Relaxed crystal structures

Lu2NCl2 (P-3m1), relaxed in r2SCAN+rVV10:
{"group": "P-3m1", "cell": {"a": 3.471, "c": 9.021}, "sites": [["Lu", "2d", "1/3", "2/3", 0.1385], ["N", "1a", 0, 0, 0], ["Cl", "2d", "1/3", "2/3", 0.6687]]}

Ti2AsTe2 (P-3m1), relaxed in r2SCAN+rVV10:
{"group": "P-3m1", "cell": {"a": 3.706, "c": 9.799}, "sites": [["Ti", "2d", "1/3", "2/3", 0.1445], ["As", "1a", 0, 0, 0], ["Te", "2d", "1/3", "2/3", 0.6755]]}

Ti2Te3 (P-3m1), relaxed in r2SCAN+rVV10:
{"group": "P-3m1", "cell": {"a": 3.877, "c": 10.294}, "sites": [["Ti", "2d", "1/3", "2/3", 0.1784], ["Te", "1a", 0, 0, 0], ["Te", "2d", "1/3", "2/3", 0.6669]]}

Ti2SbTe2 (P-3m1), relaxed in r2SCAN+rVV10:
{"group": "P-3m1", "cell": {"a": 3.846, "c": 9.998}, "sites": [["Ti", "2d", "1/3", "2/3", 0.1646], ["Sb", "1a", 0, 0, 0], ["Te", "2d", "1/3", "2/3", 0.669]]}

La2TeI2 (P-3m1), relaxed in vdW-DF-cx:
{"group": "P-3m1", "cell": {"a": 4.465, "c": 10.947}, "sites": [["La", "2d", "1/3", "2/3", 0.1621], ["Te", "1a", 0, 0, 0], ["I", "2d", "1/3", "2/3", 0.6528]]}

Lu2TeI2 (P-3m1), relaxed in r2SCAN+rVV10:
{"group": "P-3m1", "cell": {"a": 4.227, "c": 10.372}, "sites": [["Lu", "2d", "1/3", "2/3", 0.1523], ["Te", "1a", 0, 0, 0], ["I", "2d", "1/3", "2/3", 0.666]]}

La2PoI2 (P-3m1), relaxed in vdW-DF-cx:
{"group": "P-3m1", "cell": {"a": 4.51, "c": 11.02}, "sites": [["La", "2d", "1/3", "2/3", 0.1685], ["Po", "1a", 0, 0, 0], ["I", "2d", "1/3", "2/3", 0.6504]]}
